Relaxed structures: Fddd SrN6(011) on Pnma SrZrO3(001)

1 cell of SrN6(011) on 1 of SrZrO3(001), with [100] along [100]; the film is strained by +0.1% and −4.6% in the plane and +4.1% along its normal. The learned potential PET-MAD placed the film on the substrate, for up to three pairs of terminations. DFT then relaxed up to 6 Å on each side of the interface, with the rest of the substrate held and the rest of the film rigid, and the same atoms of each slab alone.

The interface (60 N, 42 O, 24 Sr and 14 Zr atoms), relaxed in r2SCAN+rVV10:
140
Lattice="5.8258 0 0 0 8.203 0 0 0 53.76" pbc="T T F"
O 1.919 0.054 6.733
O 1.92 4.051 6.732
O 5.608 6.154 7.235
Sr 3.055 6.155 7.444
Sr 3.083 2.054 7.606
O 5.647 2.052 7.681
Zr 0.242 4.15 7.675
Zr 0.242 8.158 7.674
O 4.127 4.293 8.827
O 4.128 8.012 8.828
O 1.122 4.355 9.429
O 1.123 7.947 9.426
O 2.739 2.052 10.1
Zr 2.95 0.008 10.499
Zr 2.95 4.094 10.5
Sr 5.63 6.154 10.533
Sr 0.183 2.052 10.561
O 3.033 6.153 10.909
O 4.588 0.313 11.752
O 4.588 3.789 11.752
O 1.675 0.313 12.188
O 1.675 3.789 12.188
O 0.107 6.152 12.995
Zr 0 0 13.416
Sr 3.091 2.051 13.38
Zr 0 4.102 13.416
Sr 2.735 6.152 13.451
O 5.718 2.051 13.836
O 4.151 4.414 14.643
O 4.151 7.89 14.643
O 1.238 4.414 15.079
O 1.238 7.89 15.079
O 2.806 2.051 15.886
Zr 2.913 0 16.307
Sr 0.178 2.051 16.342
Zr 2.913 4.102 16.307
Sr 5.648 6.152 16.271
O 3.02 6.152 16.727
O 4.588 0.313 17.534
O 4.588 3.789 17.534
O 1.675 0.313 17.97
O 1.675 3.789 17.97
O 0.107 6.152 18.777
Zr 0 0 19.198
Sr 3.091 2.051 19.162
Zr 0 4.102 19.198
Sr 2.735 6.152 19.233
O 5.718 2.051 19.618
O 4.151 4.414 20.425
O 4.151 7.89 20.425
O 1.246 4.425 20.86
O 1.246 7.884 20.862
O 2.768 2.051 21.722
Sr 0.191 2.04 22.095
Zr 2.896 4.121 22.096
Sr 5.653 6.16 22.066
Zr 2.896 8.186 22.104
O 3.106 6.154 22.51
O 4.652 0.311 23.24
O 4.657 3.778 23.22
O 1.743 0.159 23.808
O 1.758 3.959 23.81
O 0.076 6.157 24.634
Zr 5.687 0.047 24.939
Zr 5.693 4.088 24.902
Sr 2.913 2.05 24.991
Sr 2.761 6.158 25.037
O 0.23 2.054 25.196
O 4.096 4.234 26.068
O 4.045 8.165 26.069
N 1.201 7.657 26.922
N 1.134 4.243 26.959
N 1.788 3.374 27.406
N 0.439 7.145 27.667
N 2.476 2.539 27.838
Sr 3.354 0.081 28.432
N 5.507 6.67 28.402
Sr 4.672 4.174 28.452
N 5.379 1.713 28.874
N 2.684 5.822 29.097
N 0.409 1.221 29.508
N 1.859 5.185 29.634
N 1.274 0.707 30.101
N 1.033 4.52 30.124
N 4.11 3.69 31.015
N 3.938 7.929 31.036
N 4.786 7.303 31.545
N 3.275 3.142 31.63
N 5.641 6.704 32.075
N 2.442 2.623 32.263
Sr 1.888 0.1 32.668
Sr 0.32 4.201 32.668
N 5.627 1.502 33.097
N 2.409 5.613 33.096
N 4.71 1.193 33.77
N 3.316 5.3 33.771
N 3.771 0.88 34.416
N 4.25 4.975 34.407
N 0.878 3.449 35.197
N 1.339 7.54 35.193
N 1.806 3.112 35.833
N 0.402 7.228 35.831
N 2.717 2.802 36.498
N 5.317 6.905 36.494
Sr 3.232 0.115 36.933
Sr 4.801 4.217 36.933
N 5.322 1.527 37.361
N 2.715 5.619 37.362
N 0.403 1.214 38.036
N 1.797 5.31 38.035
N 1.337 0.889 38.673
N 0.858 4.997 38.681
N 4.252 3.454 39.458
N 3.791 7.566 39.462
N 3.315 3.142 40.096
N 4.719 7.229 40.098
N 2.404 2.819 40.76
N 5.63 6.919 40.763
Sr 1.888 0.131 41.198
Sr 0.32 4.232 41.198
N 5.627 1.534 41.628
N 2.409 5.644 41.627
N 4.78 1.05 42.269
N 3.253 5.154 42.267
N 3.92 0.527 42.865
N 4.109 4.626 42.863
N 0.938 3.695 43.759
N 1.266 7.793 43.758
N 1.796 3.133 44.324
N 0.407 7.233 44.322
N 2.649 2.599 44.914
N 5.379 6.697 44.911
Sr 3.295 0.049 45.404
Sr 4.731 4.152 45.406
N 5.233 1.646 46.193
N 2.791 5.743 46.182
N 0.381 1.111 46.603
N 1.816 5.219 46.603
N 1.324 0.56 46.993
N 0.871 4.681 47.005

The strained slab of Fddd SrN6(011) alone (60 N and 10 Sr atoms), relaxed in r2SCAN+rVV10:
70
Lattice="5.8258 0 0 0 8.203 0 0 0 33.6" pbc="T T F"
N 0.875 3.718 6.739
N 1.329 7.818 6.742
N 1.818 3.184 7.152
N 0.386 7.285 7.154
N 2.793 2.659 7.579
N 5.236 6.759 7.58
Sr 3.291 0.163 8.335
Sr 4.739 4.264 8.335
N 5.369 1.731 8.84
N 2.66 5.832 8.84
N 0.391 1.17 9.419
N 1.813 5.271 9.419
N 1.24 0.588 9.979
N 0.965 4.687 9.979
N 4.106 3.806 10.887
N 3.923 7.906 10.886
N 3.264 3.223 11.453
N 4.766 7.322 11.452
N 2.422 2.666 12.044
N 5.607 6.765 12.044
Sr 1.886 0.152 12.541
Sr 0.318 4.253 12.541
N 5.626 1.554 12.971
N 2.408 5.665 12.97
N 4.708 1.245 13.644
N 3.314 5.352 13.644
N 3.77 0.932 14.29
N 4.248 5.027 14.281
N 0.876 3.501 15.071
N 1.337 7.592 15.066
N 1.804 3.163 15.707
N 0.401 7.28 15.704
N 2.716 2.854 16.371
N 5.315 6.957 16.368
Sr 3.231 0.167 16.806
Sr 4.799 4.269 16.806
N 5.321 1.579 17.235
N 2.713 5.671 17.236
N 0.401 1.266 17.909
N 1.795 5.362 17.909
N 1.335 0.941 18.546
N 0.857 5.049 18.555
N 4.25 3.506 19.331
N 3.789 7.618 19.336
N 3.314 3.194 19.969
N 4.717 7.28 19.972
N 2.402 2.871 20.633
N 5.629 6.971 20.637
Sr 1.886 0.183 21.072
Sr 0.318 4.284 21.072
N 5.626 1.585 21.501
N 2.408 5.696 21.5
N 4.778 1.102 22.142
N 3.252 5.206 22.141
N 3.918 0.579 22.738
N 4.108 4.678 22.737
N 0.936 3.747 23.633
N 1.265 7.845 23.631
N 1.794 3.185 24.198
N 0.405 7.285 24.196
N 2.647 2.65 24.788
N 5.377 6.749 24.784
Sr 3.294 0.101 25.277
Sr 4.73 4.204 25.279
N 5.231 1.698 26.067
N 2.789 5.795 26.056
N 0.379 1.162 26.477
N 1.814 5.271 26.477
N 1.322 0.612 26.867
N 0.869 4.733 26.879

The interface (60 N, 42 O, 24 Sr and 14 Zr atoms), relaxed in r2SCAN+rVV10:
140
Lattice="5.8258 0 0 0 8.203 0 0 0 53.76" pbc="T T F"
O 3.853 0.058 6.598
O 1.856 3.995 6.721
O 0.119 6.17 7.273
Sr 2.951 2.092 7.647
Sr 2.794 6.202 7.555
Zr 5.497 8.143 7.623
Zr 0.204 4.144 7.711
O 5.69 2.047 7.835
O 4.084 4.371 8.797
O 1.447 8.005 9.062
O 4.395 7.757 9.187
O 1.12 4.295 9.457
O 2.854 2.05 10.152
Sr 0.147 2.05 10.546
Zr 2.958 4.105 10.538
Sr 5.743 6.191 10.552
Zr 2.89 8.201 10.552
O 2.907 6.142 10.973
O 4.588 0.313 11.783
O 4.588 3.789 11.783
O 1.675 0.313 12.219
O 1.675 3.789 12.219
O 0.107 6.152 13.026
Zr 0 0 13.446
Sr 3.091 2.051 13.411
Zr 0 4.102 13.446
Sr 2.735 6.152 13.482
O 5.718 2.051 13.867
O 4.151 4.414 14.674
O 4.151 7.89 14.674
O 1.238 4.414 15.11
O 1.238 7.89 15.11
O 2.806 2.051 15.917
Zr 2.913 0 16.337
Zr 2.913 4.102 16.337
Sr 5.648 6.152 16.302
Sr 0.178 2.051 16.373
O 3.02 6.152 16.758
O 4.588 0.313 17.565
O 4.588 3.789 17.565
O 1.675 0.313 18.001
O 1.675 3.789 18.001
O 0.107 6.152 18.808
Zr 0 0 19.228
Sr 3.091 2.051 19.193
Zr 0 4.102 19.228
Sr 2.735 6.152 19.264
O 5.718 2.051 19.649
O 4.151 4.414 20.456
O 4.151 7.89 20.456
O 1.288 7.835 20.797
O 1.247 4.43 20.894
O 2.725 2.045 21.816
Zr 2.891 4.125 22.112
Zr 2.916 8.162 22.104
Sr 0.095 1.936 22.187
Sr 5.725 6.14 22.15
O 3.168 6.148 22.488
O 4.644 3.78 23.244
O 1.342 8.146 23.451
O 4.265 0.322 23.656
O 1.75 4.155 23.88
O 5.521 6.142 24.795
Zr 5.67 4.027 24.945
O 0.329 2.044 24.988
Sr 2.854 2.042 25.017
Sr 2.944 6.116 24.992
Zr 0.148 8.163 25.035
O 4.066 3.946 26.144
O 1.674 7.955 26.291
N 4.434 0.536 26.768
N 1.005 4.272 26.974
N 5.094 1.05 27.615
N 1.714 4.957 27.604
N 2.442 5.593 28.252
N 5.703 1.539 28.468
Sr 4.63 4.09 28.546
Sr 2.552 8.143 28.565
N 4.991 6.658 28.959
N 2.624 2.502 29.099
N 1.786 3.067 29.701
N 5.809 7.038 29.708
N 0.935 3.641 30.253
N 0.822 7.432 30.422
N 3.607 0.355 31.101
N 3.961 4.54 31.125
N 4.474 0.934 31.637
N 3.107 5.062 31.738
N 5.344 1.49 32.19
N 2.259 5.556 32.372
Sr 0.086 3.986 32.819
Sr 1.654 8.088 32.819
N 2.176 2.574 33.248
N 5.394 6.685 33.248
N 3.082 2.887 33.922
N 4.476 6.994 33.921
N 4.016 3.212 34.559
N 3.538 7.307 34.567
N 1.106 0.647 35.344
N 0.645 4.738 35.348
N 0.169 0.959 35.982
N 1.573 5.076 35.984
N 5.084 1.282 36.645
N 2.484 5.385 36.649
Sr 4.567 3.97 37.084
Sr 2.999 8.072 37.084
N 2.481 2.568 37.514
N 5.089 6.66 37.513
N 1.563 2.877 38.187
N 0.169 6.973 38.187
N 0.625 3.19 38.833
N 1.104 7.298 38.824
N 3.558 0.621 39.614
N 4.019 4.733 39.609
N 4.486 0.959 40.25
N 3.082 5.045 40.247
N 5.397 1.268 40.914
N 2.171 5.368 40.911
Sr 0.086 3.955 41.349
Sr 1.654 8.056 41.35
N 2.176 2.543 41.778
N 5.394 6.654 41.779
N 3.02 3.033 42.419
N 4.546 7.137 42.42
N 3.876 3.561 43.015
N 3.686 7.66 43.016
N 1.033 0.394 43.909
N 0.705 4.492 43.91
N 0.173 0.954 44.473
N 1.562 5.054 44.475
N 5.146 1.49 45.062
N 2.416 5.589 45.066
Sr 4.498 4.035 45.557
Sr 3.062 8.138 45.555
N 2.558 2.444 46.333
N 4.999 6.541 46.345
N 1.582 2.968 46.755
N 0.147 7.077 46.755
N 1.09 7.627 47.145
N 0.638 3.507 47.157
